Relaxed surfaces of SrB2O4 (Pbcn)

Miller indices refer to the conventional cell with roughly a = 12.0 Å, b = 4.3 Å, c = 6.6 Å. A slab's termination, or an adsorbate's site, needn't be the most stable one. Unless it was free, the lattice is the bulk crystal's, which may come from another functional.

A (001) slab (16 B, 32 O and 8 Sr atoms), relaxed in r2SCAN:
56
Lattice="4.3402 0 0 0 12.0281 0 0 0 27.3286" pbc="T T F"
O 1.084 7.075 7.951
B 0.686 8.332 7.962
O 3.631 8.555 8.004
O 1.461 9.487 8.004
B 2.856 9.71 7.962
O 3.254 10.967 7.951
Sr 3.179 6.098 8.755
Sr 1.009 11.944 8.755
O 1.548 2.535 9.06
O 3.718 3.479 9.06
B 2.924 2.37 9.346
B 0.754 3.644 9.346
O 3.335 1.197 9.79
O 1.165 4.817 9.79
O 3.19 7.113 10.992
O 1.02 10.929 10.992
B 3.596 8.353 11.23
B 1.426 9.689 11.23
O 0.64 8.556 11.385
O 2.81 9.486 11.385
Sr 3.301 0.033 12.015
Sr 1.131 5.981 12.015
O 2.828 2.538 12.801
O 0.658 3.476 12.801
B 1.439 2.334 12.904
B 3.61 3.68 12.904
O 1.029 1.083 13.048
O 3.199 4.931 13.048
O 1.141 7.097 14.281
O 3.311 10.945 14.281
B 0.731 8.348 14.425
B 2.901 9.694 14.425
O 3.682 8.552 14.528
O 1.512 9.49 14.528
Sr 3.209 6.047 15.313
Sr 1.039 11.995 15.313
O 1.53 2.542 15.944
O 3.7 3.472 15.944
B 2.914 2.339 16.098
B 0.744 3.675 16.098
O 3.32 1.099 16.337
O 1.15 4.915 16.337
O 3.175 7.211 17.538
O 1.005 10.831 17.538
B 3.587 8.384 17.983
B 1.416 9.658 17.983
O 0.622 8.549 18.268
O 2.793 9.493 18.268
Sr 3.331 0.084 18.573
Sr 1.161 5.93 18.573
O 2.879 2.541 19.324
O 0.709 3.473 19.324
O 1.087 1.061 19.378
B 1.484 2.318 19.366
B 3.654 3.696 19.366
O 3.257 4.953 19.378

A (310) slab (32 B, 64 O and 16 Sr atoms), relaxed in r2SCAN:
112
Lattice="6.5851 0 0 0 17.726 0 0 0 27.1254" pbc="T T F"
O 5.396 2.369 7.665
O 4.481 11.232 7.665
Sr 4.728 0.232 8.558
Sr 5.15 9.095 8.558
O 1.212 5.237 8.659
O 2.081 14.1 8.659
B 5.523 3.002 8.783
B 6.417 5.449 8.79
B 4.354 11.865 8.783
B 3.46 14.312 8.79
O 5.578 4.385 9.044
O 5.977 6.705 8.96
O 4.3 13.248 9.044
O 3.901 15.568 8.96
O 1.961 3.051 9.19
O 1.331 11.914 9.19
O 2.538 0.745 9.374
O 0.755 9.608 9.374
B 1.964 4.384 9.51
B 1.329 13.247 9.51
B 2.239 1.914 9.929
B 1.054 10.777 9.929
O 5.451 2.196 9.987
O 4.426 11.059 9.987
Sr 1.57 7.396 10.071
Sr 1.722 16.259 10.071
O 2.58 4.969 10.549
O 0.713 13.832 10.549
O 3.881 8.223 10.554
O 5.997 17.086 10.554
O 2.154 2.105 11.33
B 5.713 2.383 11.316
Sr 4.81 5.688 11.302
O 1.139 10.968 11.33
B 4.165 11.246 11.316
Sr 5.067 14.551 11.302
B 4.044 8.743 11.769
B 5.834 17.606 11.769
O 5.931 3.523 11.962
O 3.947 12.386 11.962
O 5.663 1.207 12.114
O 0.91 8.756 12.135
O 4.215 10.07 12.114
O 2.383 17.619 12.135
O 0.492 6.475 12.252
O 2.8 15.338 12.252
B 2.443 1.26 12.406
B 0.85 10.123 12.406
Sr 1.6 4.2 12.822
O 4.075 7.826 12.838
Sr 1.693 13.063 12.822
O 5.803 16.689 12.838
B 0.697 7.607 12.915
B 2.595 16.47 12.915
O 3.868 4.951 13.545
O 6.01 13.814 13.545
O 2.717 1.809 13.58
O 0.575 10.672 13.58
B 3.99 8.015 14.21
B 5.888 16.878 14.21
Sr 4.985 2.56 14.303
O 0.782 7.796 14.287
Sr 4.892 11.422 14.303
O 2.51 16.659 14.287
B 4.142 5.499 14.72
B 5.735 14.362 14.72
O 6.093 0.285 14.874
O 3.785 9.148 14.874
O 0.922 5.552 15.012
O 4.202 6.866 14.99
O 2.37 14.415 15.012
O 5.675 15.729 14.99
O 0.654 3.236 15.163
O 2.638 12.099 15.163
B 0.751 6.88 15.356
B 2.541 15.743 15.356
Sr 1.775 1.071 15.823
B 0.873 4.376 15.81
O 4.431 4.654 15.795
Sr 1.518 9.934 15.823
B 2.42 13.239 15.81
O 5.446 13.517 15.795
O 4.005 1.79 16.576
O 0.588 7.399 16.571
O 5.872 10.653 16.576
O 2.704 16.262 16.571
O 1.134 4.564 17.138
Sr 4.863 8.226 17.054
O 2.159 13.427 17.138
Sr 5.015 17.089 17.054
B 4.346 4.846 17.196
B 5.531 13.709 17.196
B 4.621 2.376 17.616
B 5.256 11.239 17.616
O 4.047 6.014 17.751
O 5.83 14.877 17.751
O 4.624 3.709 17.935
O 5.254 12.572 17.935
O 1.008 2.374 18.081
O 2.285 11.237 18.081
O 0.608 0.054 18.165
O 2.684 8.917 18.165
B 0.168 1.31 18.335
B 1.062 3.757 18.342
B 3.125 10.173 18.335
B 2.231 12.62 18.342
O 5.373 1.522 18.466
O 4.504 10.385 18.466
Sr 1.857 6.528 18.568
Sr 1.435 15.391 18.568
O 1.189 4.391 19.46
O 2.104 13.254 19.46

A (110) slab (24 B, 48 O and 12 Sr atoms), relaxed in r2SCAN:
84
Lattice="6.5851 0 0 0 12.7872 0 0 0 26.5366" pbc="T T F"
O 3.745 3.518 7.878
O 6.132 9.911 7.878
O 2.01 1.876 7.996
O 1.282 8.27 7.996
B 3.356 2.302 8.176
B 6.522 8.695 8.176
Sr 1.654 4.636 8.271
Sr 1.638 11.03 8.271
O 6.07 5.515 8.608
O 3.807 11.909 8.608
O 4.207 1.485 8.92
O 5.671 7.878 8.92
B 1.175 1.722 9.118
B 2.118 8.115 9.118
B 4.106 0.168 9.337
B 5.772 6.562 9.337
O 0.9 0.39 9.431
O 2.393 6.784 9.431
O 0.722 2.777 9.783
O 2.571 9.171 9.783
Sr 4.999 3.746 10.179
Sr 4.878 10.14 10.179
O 2.71 4.825 10.643
O 0.583 11.218 10.643
B 2.553 6.14 10.676
O 5.464 6.333 10.701
B 0.74 12.534 10.676
O 4.414 12.727 10.701
O 0.873 0.572 11.784
B 4.177 0.738 11.801
O 3.911 2.038 11.822
O 2.42 6.966 11.784
B 5.701 7.132 11.801
O 5.967 8.432 11.822
Sr 1.669 3.107 12.213
Sr 1.624 9.5 12.213
O 5.979 4.117 12.553
O 3.899 10.511 12.553
O 4.272 0.083 13.046
O 5.605 6.476 13.046
B 0.801 0.283 13.164
B 2.492 6.677 13.164
B 5.784 5.138 13.372
B 4.093 11.532 13.372
O 2.313 5.339 13.49
O 0.98 11.732 13.49
O 0.606 1.304 13.983
O 2.686 7.698 13.983
Sr 4.916 2.315 14.324
Sr 4.961 8.708 14.324
O 2.674 3.383 14.715
B 2.408 4.683 14.736
O 0.618 9.777 14.715
B 0.884 11.077 14.736
O 5.712 4.85 14.753
O 4.165 11.243 14.753
O 2.171 5.482 15.836
O 1.121 11.875 15.836
O 3.875 0.597 15.894
B 5.845 5.675 15.861
O 6.002 6.99 15.894
B 4.033 12.069 15.861
Sr 1.586 1.675 16.357
Sr 1.707 8.069 16.357
O 5.864 2.644 16.754
O 4.014 9.038 16.754
O 5.685 5.031 17.105
O 4.192 11.425 17.105
B 2.479 5.253 17.2
B 0.813 11.647 17.2
B 5.41 3.7 17.418
B 4.468 10.093 17.418
O 2.378 3.937 17.617
O 0.914 10.33 17.617
O 2.778 6.3 17.929
O 0.515 12.694 17.929
Sr 4.931 0.785 18.265
Sr 4.947 7.179 18.265
B 3.229 3.12 18.36
B 0.063 9.513 18.36
O 4.575 3.545 18.54
O 5.303 9.939 18.54
O 2.84 1.904 18.658
O 0.453 8.297 18.658

A (101) slab (16 B, 32 O and 8 Sr atoms), relaxed in r2SCAN:
56
Lattice="4.3402 0 0 0 13.7127 0 0 0 26.9898" pbc="T T F"
O 3.758 7.032 7.756
B 0.752 7.347 8.026
O 1.582 6.21 8.153
O 1.157 8.584 8.202
B 2.946 6.257 8.52
O 3.316 2.591 8.976
Sr 1.045 3.935 9.194
Sr 1.166 10.53 9.341
O 3.321 5.47 9.549
B 2.919 1.533 9.631
O 1.526 1.371 9.841
B 0.744 0.284 10.169
O 3.698 0.515 10.206
O 1.156 12.77 10.491
O 3.256 10.323 10.55
B 3.647 9.205 11.176
O 0.693 9.064 11.323
O 1.031 4.053 11.676
O 2.862 8.189 11.664
B 1.474 8.029 11.834
Sr 3.316 5.544 11.996
Sr 3.194 12.419 12.032
O 1.055 6.945 12.448
B 1.442 3.072 12.458
O 2.829 2.958 12.681
B 3.612 1.904 13.12
O 0.66 2.141 13.141
O 1.136 11.937 13.444
O 3.204 0.713 13.546
O 3.68 10.508 13.849
B 0.728 10.745 13.869
O 1.512 9.691 14.309
O 3.285 5.705 14.542
B 2.898 9.577 14.532
Sr 1.146 0.23 14.958
Sr 1.024 7.105 14.994
B 2.866 4.62 15.156
O 1.478 4.461 15.326
O 3.309 8.596 15.314
O 3.647 3.585 15.666
B 0.693 3.444 15.814
O 1.084 2.326 16.439
O 3.185 13.591 16.499
O 0.643 12.135 16.784
B 3.596 12.365 16.821
O 2.814 11.278 17.149
O 1.019 7.179 17.441
B 1.421 11.116 17.358
Sr 3.174 2.119 17.649
Sr 3.296 8.714 17.796
O 1.024 10.058 18.014
B 1.395 6.392 18.469
O 3.183 4.065 18.788
O 2.758 6.439 18.836
B 3.588 5.302 18.964
O 0.582 5.617 19.234
